Relaxed crystal structures

Sr5Be10Sc4O21 (Imm2), relaxed in r2SCAN:
{"group": "Imm2", "cell": {"a": 8.636, "b": 8.481, "c": 11.765}, "sites": [["Sr", "8e", 0.2875, 0.2925, 0], ["Sr", "2a", 0, 0, 0.2826], ["Sc", "4d", 0, 0.3009, 0.8278], ["Sc", "4c", 0.3215, 0, 0.1585], ["Be", "4d", 0, 0.1705, 0.0773], ["Be", "4c", 0.1726, 0, 0.9002], ["Be", "2b", 0, 0.5, 0.0825], ["Be", "2b", 0, 0.5, 0.4099], ["Be", "8e", 0.1605, 0.3407, 0.2456], ["O", "2a", 0, 0, -0.0088], ["O", "4d", 0, 0.3306, 0.0038], ["O", "4c", 0.331, 0, 0.983], ["O", "8e", 0.152, 0.1766, 0.1604], ["O", "8e", 0.1867, 0.1588, 0.8286], ["O", "4d", 0, 0.3287, 0.3323], ["O", "4c", 0.3413, 0, 0.6607], ["O", "4d", 0, 0.331, 0.653], ["O", "4c", 0.3179, 0, 0.3364]]}

Sr2Be3Sc2SiO10 (R3m), relaxed in r2SCAN:
{"group": "R3m", "cell": {"a": 5.619, "c": 21.606}, "sites": [["Sr", "3a", 0, 0, 0.1204], ["Sr", "3a", 0, 0, 0.5434], ["Sc", "3a", 0, 0, 0.6867], ["Sc", "3a", 0, 0, 0.827], ["Si", "3a", 0, 0, 0.3925], ["Be", "9b", 0.8234, 0.1766, 0.2795], ["O", "3a", 0, 0, 0.3158], ["O", "9b", 0.8399, 0.1601, -0.0293], ["O", "9b", 0.4904, 0.5096, 0.0876], ["O", "9b", 0.8364, 0.1636, 0.2063]]}

SrScSiBO6 (P21/c), relaxed in r2SCAN:
{"group": "P2_1/n", "cell": {"a": 9.484, "b": 9.134, "c": 5.225, "beta": 104.1}, "sites": [["Sr", "4e", -0.0203, 0.3196, 0.2649], ["Sc", "4e", -0.0158, 0.8944, 0.2509], ["Si", "4e", 0.2879, 0.0733, 0.2233], ["B", "4e", 0.2792, 0.9026, 0.7109], ["O", "4e", 0.1114, 0.08, 0.1496], ["O", "4e", 0.3715, 0.228, 0.289], ["O", "4e", 0.339, -0.001, 0.9728], ["O", "4e", 0.1228, 0.922, 0.6336], ["O", "4e", 0.3344, 0.7594, 0.7795], ["O", "4e", 0.3441, 0.9713, 0.4932]]}

Sr2Be3Sc2B2O11 (I-4m2), relaxed in r2SCAN:
{"group": "I-4m2", "cell": {"a": 8.428, "c": 11.614}, "sites": [["Sr", "8g", 0.308, 0.308, 0], ["Sc", "8i", 0.3093, 0, 0.1678], ["Be", "8i", 0.1829, 0, 0.9066], ["Be", "4f", 0, 0.5, 0.0839], ["B", "8h", 0.1581, 0.6581, 0.25], ["O", "2a", 0, 0, 0], ["O", "2b", 0, 0, 0.5], ["O", "8i", 0.3349, 0, 0.9881], ["O", "16j", 0.1565, 0.2044, 0.174], ["O", "8i", 0.3448, 0, 0.6782], ["O", "8i", 0.337, 0, 0.3393]]}

Sr2Be3Al2B2O11 (I-4m2), no spin, relaxed in r2SCAN:
{"group": "I-4m2", "cell": {"a": 8.161, "c": 11.119}, "sites": [["Sr", "8g", 0.3073, 0.3073, 0], ["Al", "8i", 0.3255, 0, 0.169], ["Be", "8i", 0.1687, 0, 0.91], ["Be", "4f", 0, 0.5, 0.0779], ["B", "8h", 0.1675, 0.6675, 0.25], ["O", "2a", 0, 0, 0], ["O", "2b", 0, 0, 0.5], ["O", "8i", 0.3284, 0, 0.9988], ["O", "16j", 0.1626, 0.1876, 0.174], ["O", "8i", 0.3397, 0, 0.6746], ["O", "8i", 0.3423, 0, 0.3333]]}

SrBeScBO5 (Cm), relaxed in r2SCAN:
{"group": "Cm", "cell": {"a": 9.668, "b": 5.447, "c": 7.681, "beta": 114.47}, "sites": [["Sr", "2a", 0, 0, 0], ["Sr", "2a", 0.4259, 0, 0.2817], ["Be", "4b", 0.1775, 0.2453, 0.7598], ["Sc", "2a", 0.7189, 0, 0.1333], ["Sc", "2a", 0.8386, 0, 0.537], ["B", "2a", 0.1326, 0, 0.4245], ["B", "2a", 0.4687, 0, 0.7775], ["O", "2a", 0.1924, 0, 0.6374], ["O", "2a", 0.4915, 0, 0.9651], ["O", "2a", 0.7279, 0, 0.6958], ["O", "2a", 0.9571, 0, 0.3395], ["O", "4b", 0.1818, 0.2262, 0.3467], ["O", "4b", 0.2493, 0.2388, 0.988], ["O", "4b", 0.4819, 0.2197, 0.6917]]}

SrScAlTiO6 (P21), relaxed in r2SCAN:
{"group": "P2_1", "cell": {"a": 5.196, "b": 5.369, "c": 7.587, "beta": 89.84}, "sites": [["Sr", "2a", 0.7433, 0.02, 0.0001], ["Sc", "2a", 0.7598, 0.9141, 0.5005], ["Ti", "2a", 0.2624, -0.0137, 0.7458], ["Al", "2a", 0.2562, -0.0168, 0.2619], ["O", "2a", 0.7941, 0.4824, -0.0041], ["O", "2a", 0.6393, 0.5265, 0.5023], ["O", "2a", 0.4453, 0.2923, 0.7648], ["O", "2a", 0.0398, 0.686, 0.6836], ["O", "2a", 0.9455, 0.1918, 0.6832], ["O", "2a", 0.5534, 0.7851, 0.7657]]}

SrScAlTiO6 (Pc), relaxed in r2SCAN:
{"group": "Pn", "cell": {"a": 5.247, "b": 5.409, "c": 7.47, "beta": 89.88}, "sites": [["Sr", "2a", 0.995, 0.7753, 0.25], ["Sc", "2a", 0.0279, 0.6881, 0.7517], ["Ti", "2a", 0.5006, 0.7534, 0.001], ["Al", "2a", 0.5012, 0.7541, 0.5001], ["O", "2a", 0.1289, 0.2368, 0.2444], ["O", "2a", 0.9419, 0.2898, 0.7506], ["O", "2a", 0.6958, 0.0545, 0.0564], ["O", "2a", 0.2558, 0.4897, 0.9529], ["O", "2a", 0.1883, 0.9522, 0.9425], ["O", "2a", 0.7637, 0.508, 0.0419]]}

SrScAlTiO6 (R3), relaxed in r2SCAN:
{"group": "R3", "cell": {"a": 5.289, "c": 13.429}, "sites": [["Sr", "3a", 0, 0, 0.265], ["Sc", "3a", 0, 0, 0.7945], ["Al", "3a", 0, 0, 0.0122], ["Ti", "3a", 0, 0, 0.5089], ["O", "9b", 0.4612, 0.016, 0.2487], ["O", "9b", 0.6088, -0.0068, 0.753]]}

SrScAlTiO6 (P21/c), relaxed in r2SCAN:
{"group": "P2_1/n", "cell": {"a": 10.252, "b": 9.309, "c": 5.678, "beta": 105.69}, "sites": [["Sr", "4e", -0.0031, 0.3141, 0.2562], ["Sc", "4e", -0.0063, 0.909, 0.2564], ["Ti", "4e", 0.2872, 0.0935, 0.2149], ["Al", "4e", 0.2872, 0.9036, 0.7133], ["O", "4e", 0.1026, 0.0882, 0.1294], ["O", "4e", 0.3621, 0.2633, 0.3125], ["O", "4e", 0.3533, 0.0163, 0.9745], ["O", "4e", 0.1091, 0.9143, 0.6252], ["O", "4e", 0.363, 0.7389, 0.8076], ["O", "4e", 0.3544, 0.9801, 0.484]]}
